Relaxed structures from a DFT study of interstitial H near the interface of amorphous Al2O3 on β-Ga2O3(-201)

They can include metastable forms and reference structures, such as a clean host or a free molecule. Learned potentials proposed many of the starting structures, and made any amorphous part.

A periodic cell (Al48Ga60HO162, charge +1), relaxed in r2SCAN:
271
Lattice="10.5862 0 0 0.3246 10.5813 0 0 0 25.3893" pbc="T T T"
Al 0.439 9.973 0.012
Ga 5.952 8.718 0.121
Ga 3.657 6.694 0.216
Ga 9.854 2.285 0.337
Ga 7.795 0.187 0.412
Ga 1.667 4.251 0.449
O 3.356 4.886 0.787
O 5.431 6.974 0.758
O 7.606 9.1 0.996
O 9.572 0.494 1.141
O 0.963 2.682 1.061
O 0.385 5.54 1.059
O 4.748 9.987 1.091
O 3.86 1.941 1.241
O 6.176 4.061 1.176
O 8.377 6.164 1.15
O 6.639 1.476 1.257
O 2.585 7.73 1.267
O 10.473 8.519 1.283
O 1.829 10.457 1.295
O 8.764 3.417 1.368
Ga 6.428 5.915 2.016
Ga 4.318 3.795 2.083
Ga 2.059 1.625 2.23
Ga 1.023 7.213 2.242
Ga 8.675 8.049 2.175
Ga 3.196 9.302 2.166
Ga 5.049 0.819 2.426
Ga 7.249 2.925 2.499
Ga 9.357 4.973 2.472
Ga 10.827 10.135 2.616
O 2.735 3.246 3.138
O 4.912 5.342 3.115
O 7.1 7.389 3.13
O 3.299 0.404 3.296
O 5.487 2.544 3.339
O 9.882 6.739 3.252
O 7.657 4.657 3.363
O 2.059 6.053 3.417
O 4.275 8.207 3.406
O 1.474 8.855 3.397
O 9.242 9.473 3.43
O 0.609 1.1 3.47
O 10.505 3.942 3.545
O 6.448 10.271 3.493
O 8.321 1.78 3.585
Ga 3.766 6.52 3.966
Ga 5.973 8.554 4.017
Ga 1.638 4.384 4.07
Ga 7.783 0.119 4.157
Ga 9.999 2.284 4.156
Ga 9.758 6.883 5.135
Ga 3.195 0.521 5.163
Ga 5.379 2.649 5.206
Ga 7.565 4.77 5.22
Ga 1.38 8.958 5.246
O 4.9 0.954 5.713
O 7.081 3.078 5.748
O 9.274 5.204 5.724
O 0.857 7.278 5.734
O 3.071 9.427 5.744
O 4.223 3.844 5.942
O 1.491 4.489 5.935
O 6.41 5.965 5.945
O 3.666 6.609 5.869
O 8.61 8.057 5.945
O 5.865 8.711 5.898
O 7.689 0.26 5.997
O 2.061 1.717 5.962
O 9.873 2.392 6.001
O 10.793 10.168 5.979
Ga 4.856 5.381 6.947
Ga 4.1 8.351 6.949
Ga 0.508 1.132 6.99
Ga 8.109 2.025 7.021
Ga 2.681 3.251 6.977
Ga 10.292 4.142 6.999
Ga 1.901 6.234 6.965
Ga 7.058 7.487 6.962
Ga 9.238 9.584 6.989
Ga 6.259 10.48 6.981
O 9.323 0.77 8.008
O 6.551 1.441 8.009
O 0.924 2.895 8.002
O 8.734 3.569 8.018
O 3.111 5.017 7.989
O 0.354 5.659 8.008
O 5.284 7.121 7.978
O 2.531 7.777 7.963
O 7.467 9.223 7.994
O 4.718 9.888 7.981
O 1.547 0.059 8.221
O 3.728 2.185 8.207
O 5.899 4.316 8.211
O 8.091 6.418 8.219
O 10.275 8.517 8.227
Ga 3.245 0.502 8.769
Ga 5.408 2.642 8.791
Ga 7.582 4.757 8.814
Ga 9.784 6.841 8.806
Ga 1.387 8.957 8.782
Ga 5.191 7.231 9.847
Ga 9.216 0.884 9.865
Ga 0.806 3.017 9.867
Ga 3.002 5.123 9.861
Ga 7.368 9.339 9.861
O 0.324 1.33 10.423
O 2.509 3.441 10.413
O 4.692 5.564 10.438
O 6.88 7.661 10.434
O 9.058 9.784 10.43
O 3.135 0.616 10.633
O 10.231 4.214 10.636
O 4.026 8.414 10.627
O 1.276 9.068 10.648
O 6.201 10.548 10.608
O 8.069 2.082 10.656
O 5.314 2.752 10.656
O 7.49 4.869 10.684
O 1.847 6.3 10.676
O 9.684 6.96 10.676
Ga 1.373 0.254 11.645
Ga 6.491 1.505 11.637
Ga 4.662 9.961 11.624
Ga 3.542 2.385 11.673
Ga 8.695 3.632 11.672
Ga 5.72 4.504 11.711
Ga 0.283 5.718 11.697
Ga 7.91 6.603 11.722
Ga 2.477 7.84 11.659
Ga 10.103 8.705 11.676
O 4.749 1.15 12.718
O 2.005 1.772 12.662
O 6.952 3.264 12.744
O 4.149 3.93 12.667
O 6.342 6.04 12.718
O 8.543 8.147 12.678
O 2.912 9.585 12.686
O 10.726 10.258 12.656
O 7.514 0.422 12.842
O 9.134 5.373 12.795
O 0.714 7.49 12.777
O 9.744 2.571 12.873
O 1.305 4.625 12.891
O 5.698 8.897 12.854
O 3.474 6.819 12.959
Ga 9.211 0.89 13.31
Ga 7.385 9.325 13.426
Ga 0.862 2.942 13.479
Ga 2.984 5.115 13.455
Ga 5.173 7.248 13.459
Al 4.679 1.21 14.52
Al 6.901 3.332 14.536
Al 2.877 9.695 14.453
Al 9.16 5.425 14.619
Al 0.604 7.582 14.577
O 6.323 1.711 15.027
O 4.529 10.137 14.988
O 8.549 3.806 15.138
O 0.208 5.93 15.136
O 1.374 0.185 15.202
O 9.084 0.908 15.169
O 5.678 4.481 15.195
O 2.195 8.211 15.164
O 0.748 2.8 15.309
O 2.893 5.016 15.265
O 8.029 6.629 15.312
O 5.362 7.359 15.312
O 10.004 8.717 15.306
O 7.321 9.473 15.294
O 3.531 2.277 15.359
Al 6.43 6.019 15.876
Al 10.659 10.305 15.973
Al 7.383 0.623 16.09
Al 4.052 3.848 16.094
Al 1.856 1.626 16.222
Al 5.595 9.024 16.199
Al 9.671 2.64 16.277
Al 1.386 5.119 16.446
Al 8.496 8.246 16.373
Al 2.361 8.312 16.967
O 5.782 0.094 17.221
O 10.611 1.191 17.163
O 7.94 2.147 17.166
O 10.481 4.138 17.203
O 1.583 6.737 17.349
O 6.782 8.067 17.345
O 3.973 9.053 17.266
O 8.843 10.132 17.342
O 2.63 4.145 17.433
O 6.898 5.254 17.387
O 0.873 9.241 17.444
O 2.721 1.112 17.644
O 5.08 3.534 17.667
O 9.324 7.173 17.66
Al 4.112 0.171 17.944
Al 6.934 3.438 18.096
Al 8.166 5.985 18.337
Al 10.561 10.445 18.514
Al 0.352 7.471 18.555
Al 7.548 0.629 18.731
Al 3.789 4.129 18.714
Al 10.182 4.189 18.916
O 8.431 4.302 18.98
H 1.759 0.645 19.133
Al 6.608 8.317 19.096
O 6.546 2.017 19.246
O 10.661 5.852 19.545
O 2.055 7.95 19.637
O 1.031 0.278 19.704
O 4.357 0.481 19.719
O 9.12 0.768 19.676
O 4.14 5.59 19.652
O 7.488 6.872 19.707
O 4.906 8.373 19.704
O 10.28 8.86 19.718
O 7.488 9.708 19.72
O 0.394 2.999 19.924
O 3.45 3 20.04
Al 3.583 7.207 20.08
Al 5.138 2.13 20.338
Al 1.902 3.166 20.833
Al 4.405 9.733 20.799
Al 10.466 1.44 20.88
Al 1.208 9.09 20.882
Al 8.948 9.665 20.888
O 5.773 3.779 21.018
Al 4.986 5.351 21.346
Al 0.291 5.885 21.288
Al 7.955 6.541 21.379
O 1.637 4.752 21.683
O 2.859 9.514 21.733
O 9.213 5.3 21.831
O 4.046 6.929 21.779
O 10.559 10.338 21.78
O 1.521 1.857 21.907
O 8.644 8.092 21.889
O 5.348 1.542 22.025
O 0.814 7.451 21.95
O 6.374 6.304 22.052
O 5.514 9.368 22.099
O 9.422 2.268 22.193
O 7.784 0.057 22.266
Al 6.126 0.133 22.754
Al 5.578 3.208 22.805
O 4.265 4.494 22.804
Al 5.451 7.688 22.826
Al 8.851 3.8 22.896
Al 9.222 0.712 23.21
Al 2.619 4.817 23.191
O 7.172 3.772 23.52
Al 3.089 9.465 23.545
Al 1.715 1.758 23.648
Al 0.945 7.432 23.711
Al 8.606 8.309 23.672
O 6.898 8.003 23.969
O 3.042 0.584 24.079
O 2.027 3.443 24.128
O 2.151 6.206 24.183
O 9.842 7.061 24.211
O 4.24 8.206 24.172
O 1.499 9.013 24.217
O 0.208 1.067 24.308
O 9.407 9.759 24.335
O 5.259 2.474 24.439
O 9.747 4.179 24.387
O 6.193 10.543 24.504
O 8.238 1.695 24.646
Al 4.474 1.017 25.152
Al 6.814 2.932 25.178
Al 9.573 5.682 25.291

A periodic cell (Al48Ga60HO162, net moment 1 μB), relaxed in r2SCAN:
271
Lattice="10.5862 0 0 0.3246 10.5813 0 0 0 25.3893" pbc="T T T"
Al 0.488 9.931 0.027
Ga 5.986 8.67 0.129
Ga 9.891 2.247 0.335
Ga 3.708 6.631 0.26
Ga 7.835 0.147 0.413
Ga 1.722 4.202 0.481
O 3.412 4.83 0.807
O 5.474 6.93 0.776
O 7.652 9.056 0.986
O 9.61 0.461 1.139
O 1.004 2.627 1.051
O 0.439 5.49 1.061
O 8.419 6.118 1.145
O 4.792 9.953 1.077
O 6.675 1.442 1.233
O 3.906 1.902 1.232
O 6.215 4.018 1.16
O 8.796 3.385 1.35
O 2.619 7.696 1.261
O 10.514 8.489 1.283
O 1.867 10.422 1.293
Ga 6.471 5.87 2.032
Ga 4.363 3.748 2.1
Ga 2.092 1.585 2.234
Ga 8.711 8.015 2.183
Ga 3.228 9.267 2.171
Ga 1.059 7.185 2.255
Ga 5.073 0.785 2.432
Ga 7.282 2.891 2.489
Ga 9.386 4.945 2.488
Ga 10.855 10.105 2.623
O 2.762 3.207 3.134
O 4.95 5.302 3.125
O 7.136 7.356 3.134
O 9.911 6.714 3.247
O 3.325 0.37 3.289
O 5.517 2.512 3.329
O 7.678 4.628 3.351
O 2.094 6.019 3.41
O 4.306 8.172 3.396
O 1.504 8.826 3.396
O 9.27 9.445 3.43
O 0.638 1.068 3.47
O 10.537 3.907 3.535
O 6.478 10.236 3.479
O 8.349 1.749 3.57
Ga 3.799 6.487 3.975
Ga 6.001 8.522 4.022
Ga 1.669 4.353 4.074
Ga 7.806 0.092 4.159
Ga 10.024 2.253 4.159
Ga 9.752 6.884 5.133
Ga 3.19 0.518 5.16
Ga 5.376 2.645 5.2
Ga 7.558 4.768 5.212
Ga 1.378 8.953 5.247
O 4.899 0.948 5.703
O 7.08 3.074 5.737
O 9.271 5.199 5.711
O 0.853 7.273 5.729
O 3.069 9.424 5.741
O 4.216 3.842 5.931
O 1.487 4.486 5.933
O 6.402 5.963 5.936
O 3.663 6.605 5.871
O 8.599 8.059 5.937
O 5.859 8.708 5.897
O 7.683 0.259 5.993
O 2.054 1.717 5.954
O 9.867 2.389 5.997
O 10.785 10.169 5.969
Ga 4.848 5.38 6.945
Ga 4.093 8.349 6.946
Ga 0.499 1.133 6.986
Ga 8.1 2.026 7.016
Ga 2.673 3.251 6.973
Ga 10.284 4.143 6.99
Ga 1.894 6.232 6.96
Ga 7.047 7.488 6.959
Ga 9.228 9.588 6.985
Ga 6.249 10.479 6.975
O 9.309 0.774 8.002
O 6.54 1.442 8.008
O 0.912 2.898 7.993
O 8.725 3.571 8.017
O 3.1 5.017 7.987
O 0.344 5.659 8.008
O 5.273 7.12 7.978
O 2.522 7.776 7.961
O 7.452 9.227 7.99
O 4.709 9.888 7.982
O 1.533 0.064 8.218
O 3.714 2.188 8.207
O 5.883 4.319 8.213
O 8.075 6.423 8.215
O 10.261 8.523 8.219
Ga 3.232 0.503 8.763
Ga 5.395 2.643 8.792
Ga 7.567 4.761 8.808
Ga 9.769 6.847 8.795
Ga 1.374 8.958 8.771
Ga 0.768 3.047 9.849
Ga 5.153 7.25 9.842
Ga 7.323 9.363 9.849
Ga 9.172 0.913 9.853
Ga 2.963 5.148 9.852
O 0.279 1.364 10.417
O 2.467 3.47 10.418
O 6.838 7.687 10.439
O 9.011 9.813 10.424
O 4.649 5.588 10.452
O 3.098 0.638 10.628
O 8.013 2.113 10.636
O 10.19 4.244 10.625
O 3.983 8.436 10.617
O 1.232 9.092 10.633
O 6.155 10.569 10.609
O 5.268 2.774 10.661
O 7.445 4.9 10.682
O 1.808 6.337 10.661
O 9.642 6.994 10.666
Ga 1.328 0.277 11.616
Ga 6.446 1.528 11.633
Ga 8.641 3.662 11.646
Ga 4.614 9.979 11.619
Ga 3.507 2.406 11.663
Ga 5.673 4.531 11.714
Ga 0.237 5.766 11.672
Ga 7.863 6.634 11.717
Ga 2.435 7.869 11.651
Ga 10.059 8.736 11.657
O 10.68 10.286 12.632
O 4.698 1.169 12.727
O 1.964 1.797 12.652
O 6.903 3.3 12.742
O 4.108 3.947 12.69
O 6.301 6.063 12.739
O 8.504 8.175 12.681
O 2.846 9.605 12.662
O 7.468 0.453 12.831
O 9.68 2.601 12.838
O 9.093 5.42 12.781
O 0.663 7.534 12.775
O 5.641 8.913 12.849
O 1.267 4.687 12.855
O 3.429 6.854 12.972
Ga 9.174 0.912 13.298
Ga 0.801 3.001 13.376
Ga 2.939 5.148 13.449
Ga 7.33 9.356 13.403
Ga 5.13 7.271 13.484
Al 2.756 9.727 14.42
Al 4.618 1.206 14.527
Al 6.846 3.379 14.527
Al 9.114 5.499 14.592
Al 0.535 7.637 14.573
O 6.247 1.768 15.016
O 4.401 10.145 14.954
O 1.246 0.221 15.147
O 9.016 0.983 15.136
O 8.5 3.884 15.1
O 10.749 5.981 15.126
O 0.712 2.922 15.203
O 5.631 4.515 15.244
O 2.119 8.246 15.168
O 2.85 5.028 15.264
O 7.985 6.671 15.337
O 5.309 7.374 15.346
O 7.216 9.501 15.254
O 3.48 2.274 15.423
O 9.95 8.748 15.359
Al 6.401 6.056 15.927
Al 7.26 0.664 16.089
Al 1.775 1.688 16.053
Al 4.031 3.878 16.109
Al 10.465 10.36 16.07
Al 9.616 2.751 16.168
Al 5.517 9.067 16.186
Al 1.363 5.18 16.439
Al 8.431 8.301 16.389
O 10.623 1.402 17.011
Al 2.275 8.369 16.966
O 5.56 0.14 17.077
O 7.973 2.227 17.098
O 10.502 4.189 17.187
O 8.714 10.204 17.186
O 3.887 9.059 17.28
O 6.891 5.258 17.427
O 1.491 6.814 17.355
O 6.766 8.125 17.353
O 2.691 4.226 17.46
O 0.913 9.457 17.501
O 2.422 1.017 17.636
O 5.12 3.436 17.712
O 9.293 7.213 17.701
Al 3.972 0.166 17.903
Al 6.987 3.393 18.11
Al 0.68 0.474 18.366
Al 8.19 5.963 18.357
Al 0.3 7.446 18.642
Al 7.992 0.612 18.737
Al 3.857 4.111 18.737
Al 10.246 4.149 18.914
O 8.486 4.279 18.983
Al 6.747 8.361 19.108
O 6.747 1.881 19.24
O 9.629 0.813 19.444
O 10.725 5.79 19.566
O 4.295 0.453 19.69
O 4.259 5.56 19.65
O 7.549 6.865 19.741
O 2.194 7.913 19.667
O 5.037 8.368 19.694
O 7.76 9.701 19.699
O 0.533 2.954 19.887
O 1.378 0.177 19.978
O 3.521 2.956 20.037
O 10.378 8.59 19.952
H 2.289 0.489 20.086
Al 3.721 7.184 20.066
Al 5.278 2.062 20.281
Al 4.517 9.679 20.816
Al 10.563 1.384 20.94
Al 1.992 3.162 20.859
Al 1.31 8.954 20.94
O 5.864 3.711 20.97
Al 9.104 9.464 20.963
Al 5.079 5.295 21.337
Al 0.364 5.854 21.312
Al 8.022 6.471 21.403
O 1.71 4.722 21.707
O 9.288 5.237 21.835
O 4.163 6.886 21.768
O 2.988 9.449 21.786
O 10.619 10.292 21.815
O 1.594 1.855 21.941
O 5.436 1.462 21.973
O 0.938 7.37 22.03
O 8.698 7.99 21.985
O 6.457 6.213 22.089
O 5.669 9.294 22.065
O 9.48 2.216 22.176
O 8.202 10.573 22.243
Al 6.228 0.075 22.746
Al 5.645 3.13 22.772
O 4.326 4.407 22.752
Al 5.537 7.631 22.838
Al 8.911 3.743 22.893
Al 9.279 0.649 23.218
Al 2.704 4.772 23.213
O 7.226 3.708 23.495
Al 3.158 9.423 23.59
Al 1.778 1.725 23.689
Al 1.029 7.369 23.785
Al 8.666 8.221 23.76
O 6.954 7.925 24.008
O 3.101 0.549 24.094
O 2.097 3.409 24.15
O 2.264 6.16 24.213
O 4.33 8.185 24.171
O 1.562 8.97 24.244
O 0.261 1.021 24.306
O 9.922 6.99 24.254
O 9.464 9.7 24.347
O 5.313 2.415 24.405
O 9.801 4.111 24.384
O 6.258 10.494 24.487
O 8.287 1.641 24.626
Al 4.542 0.967 25.159
Al 6.856 2.886 25.172
Al 9.621 5.601 25.312

A periodic cell (Al48Ga60HO162, net moment 1 μB), relaxed in r2SCAN:
271
Lattice="10.5862 0 0 0.3246 10.5813 0 0 0 25.3893" pbc="T T T"
Ga 5.964 8.669 0.131
Al 0.459 9.924 0.051
Ga 3.676 6.645 0.25
Ga 7.822 0.136 0.438
Ga 9.864 2.239 0.363
Ga 1.688 4.212 0.503
O 3.386 4.837 0.806
O 5.453 6.927 0.764
O 7.608 9.056 1.016
O 0.978 2.636 1.079
O 6.203 4.008 1.144
O 0.399 5.5 1.059
O 4.756 9.95 1.093
O 9.582 0.46 1.177
O 6.642 1.431 1.246
O 3.874 1.9 1.246
O 8.388 6.128 1.153
O 2.602 7.696 1.278
O 10.49 8.488 1.302
O 1.842 10.424 1.316
O 8.803 3.383 1.393
Ga 6.46 5.875 2.025
Ga 4.343 3.751 2.097
Ga 2.073 1.588 2.25
Ga 8.689 8.015 2.19
Ga 3.207 9.269 2.182
Ga 1.038 7.188 2.261
Ga 5.059 0.787 2.44
Ga 7.268 2.894 2.484
Ga 9.377 4.944 2.484
Ga 10.839 10.107 2.646
O 2.75 3.213 3.143
O 4.937 5.305 3.114
O 7.118 7.354 3.144
O 3.313 0.374 3.304
O 5.503 2.52 3.331
O 9.897 6.713 3.253
O 7.661 4.634 3.35
O 2.079 6.021 3.415
O 4.292 8.176 3.405
O 1.491 8.827 3.409
O 9.252 9.441 3.446
O 0.623 1.072 3.49
O 6.46 10.242 3.495
O 8.327 1.755 3.584
O 10.525 3.919 3.555
Ga 3.788 6.487 3.97
Ga 5.988 8.524 4.025
Ga 1.658 4.356 4.082
Ga 7.791 0.095 4.165
Ga 10.005 2.262 4.16
Ga 9.754 6.884 5.135
Ga 3.196 0.52 5.169
Ga 5.38 2.649 5.2
Ga 7.559 4.771 5.209
Ga 1.384 8.953 5.258
O 4.902 0.955 5.715
O 7.08 3.08 5.747
O 9.268 5.204 5.722
O 0.854 7.274 5.739
O 3.072 9.428 5.753
O 4.22 3.846 5.932
O 1.49 4.489 5.941
O 6.407 5.968 5.936
O 3.666 6.607 5.87
O 8.607 8.062 5.944
O 5.863 8.713 5.903
O 7.688 0.263 6
O 2.061 1.721 5.961
O 9.87 2.392 6.002
O 10.793 10.171 5.976
Ga 4.855 5.383 6.941
Ga 4.103 8.352 6.949
Ga 0.505 1.137 6.986
Ga 8.108 2.03 7.018
Ga 2.681 3.255 6.974
Ga 10.29 4.146 6.992
Ga 1.902 6.234 6.963
Ga 7.055 7.491 6.958
Ga 9.236 9.591 6.986
Ga 6.258 10.484 6.981
O 9.322 0.778 8.006
O 6.552 1.444 8.014
O 0.922 2.901 7.996
O 8.735 3.572 8.023
O 3.112 5.022 7.988
O 0.354 5.66 8.013
O 5.284 7.124 7.978
O 2.533 7.778 7.967
O 7.465 9.231 7.994
O 4.721 9.891 7.989
O 1.542 0.071 8.223
O 3.723 2.197 8.212
O 5.892 4.327 8.213
O 8.084 6.431 8.219
O 10.271 8.531 8.225
Ga 3.243 0.51 8.761
Ga 5.407 2.65 8.788
Ga 7.578 4.765 8.803
Ga 9.78 6.853 8.789
Ga 1.387 8.964 8.771
Ga 0.794 3.049 9.849
Ga 2.987 5.156 9.85
Ga 5.178 7.258 9.838
Ga 9.204 0.916 9.855
Ga 7.356 9.368 9.85
O 0.308 1.368 10.43
O 2.491 3.478 10.423
O 6.862 7.695 10.443
O 9.041 9.82 10.437
O 4.673 5.597 10.453
O 3.125 0.648 10.63
O 8.048 2.116 10.639
O 10.218 4.245 10.628
O 4.014 8.448 10.619
O 1.261 9.101 10.638
O 6.195 10.578 10.614
O 5.298 2.78 10.658
O 7.471 4.902 10.678
O 1.834 6.343 10.663
O 9.669 7 10.662
Ga 1.363 0.285 11.625
Ga 6.487 1.534 11.632
Ga 8.673 3.663 11.645
Ga 2.462 7.881 11.645
Ga 4.649 9.991 11.612
Ga 3.538 2.414 11.656
Ga 5.707 4.534 11.703
Ga 0.263 5.77 11.664
Ga 7.897 6.638 11.706
Ga 10.094 8.741 11.66
O 4.738 1.178 12.715
O 2.001 1.806 12.664
O 6.938 3.301 12.735
O 4.14 3.954 12.682
O 6.337 6.065 12.733
O 8.542 8.175 12.683
O 2.886 9.619 12.671
O 10.725 10.284 12.653
O 9.714 2.601 12.849
O 9.125 5.427 12.768
O 0.694 7.541 12.778
O 5.681 8.931 12.846
O 7.516 0.465 12.851
O 1.289 4.693 12.857
O 3.46 6.866 12.95
Ga 9.225 0.911 13.321
Ga 0.832 3.008 13.381
Ga 2.968 5.163 13.419
Ga 5.162 7.283 13.446
Ga 7.374 9.361 13.398
Al 2.81 9.738 14.431
Al 4.674 1.216 14.504
Al 6.9 3.381 14.519
Al 9.146 5.512 14.575
Al 0.574 7.65 14.574
O 6.298 1.766 15.003
O 4.463 10.162 14.957
O 8.551 3.898 15.071
O 0.192 5.989 15.118
O 1.33 0.244 15.193
O 9.109 0.988 15.173
O 0.75 2.927 15.225
O 5.666 4.516 15.213
O 2.882 5.056 15.234
O 2.173 8.243 15.156
O 8.021 6.688 15.319
O 5.336 7.385 15.309
O 7.279 9.501 15.254
O 3.532 2.293 15.387
O 10.004 8.759 15.391
Al 6.429 6.072 15.881
Al 1.858 1.734 16.036
Al 7.335 0.687 16.084
Al 4.064 3.905 16.053
Al 5.581 9.065 16.148
Al 10.527 10.362 16.137
Al 9.656 2.752 16.187
Al 1.365 5.171 16.413
Al 8.47 8.296 16.397
O 7.997 2.285 17.018
Al 2.346 8.312 16.951
O 5.664 0.134 17.078
O 0.126 1.38 17.129
O 10.499 4.184 17.192
O 8.75 10.208 17.215
O 1.522 6.783 17.35
O 6.758 8.098 17.339
O 3.944 9.072 17.261
O 2.686 4.194 17.388
O 6.891 5.269 17.378
O 1.036 9.445 17.461
O 2.61 1.087 17.651
O 5.113 3.472 17.704
O 9.308 7.204 17.704
Al 4.112 0.139 17.908
Al 7.004 3.415 18.045
Al 1.038 0.399 18.303
Al 8.165 5.985 18.338
Al 3.836 4.174 18.676
Al 0.333 7.431 18.681
Al 7.875 0.479 18.775
Al 10.183 4.146 18.913
O 8.435 4.298 18.962
O 6.781 1.891 19.145
Al 6.615 8.291 19.105
H 2.907 2.162 19.242
O 10.707 5.765 19.57
O 2.098 7.916 19.636
O 4.411 0.514 19.682
O 4.125 5.554 19.69
O 7.442 6.817 19.72
O 4.903 8.378 19.699
O 7.554 9.636 19.703
O 3.163 2.921 19.822
O 9.194 0.638 19.868
O 0.351 2.902 19.902
O 10.305 8.58 19.927
O 1.201 0.192 19.976
Al 3.599 7.201 20.13
Al 5.492 1.936 20.303
Al 4.423 9.742 20.811
Al 10.51 1.252 20.922
Al 1.74 3.175 20.917
O 5.655 3.644 20.891
Al 1.233 9.097 20.879
Al 9.064 9.581 20.88
Al 4.992 5.284 21.348
Al 0.276 5.896 21.323
Al 7.957 6.486 21.391
O 1.617 4.735 21.728
O 9.212 5.236 21.823
O 4.088 6.86 21.802
O 2.934 9.443 21.776
O 8.644 8.007 21.924
O 10.615 10.231 21.928
O 5.484 1.424 21.996
O 1.552 1.855 21.984
O 0.901 7.38 22.018
O 6.386 6.188 22.072
O 5.577 9.294 22.058
O 9.471 2.191 22.229
O 8.168 10.523 22.307
O 4.243 4.369 22.738
Al 6.2 0.003 22.785
Al 5.553 3.089 22.788
Al 5.479 7.631 22.836
Al 8.863 3.719 22.892
Al 9.262 0.633 23.24
Al 2.63 4.772 23.227
O 7.149 3.665 23.443
Al 3.105 9.416 23.578
Al 1.728 1.723 23.718
Al 8.636 8.263 23.687
Al 0.985 7.385 23.761
O 6.92 7.951 23.974
O 3.055 0.539 24.102
O 2.037 3.414 24.174
O 2.215 6.168 24.218
O 9.874 7.018 24.234
O 4.282 8.177 24.175
O 1.529 8.967 24.27
O 0.225 1.02 24.361
O 5.242 2.395 24.417
O 9.718 4.139 24.386
O 9.419 9.707 24.398
O 6.2 10.477 24.514
O 8.246 1.651 24.663
Al 4.483 0.941 25.18
Al 6.803 2.856 25.156
Al 9.58 5.635 25.299
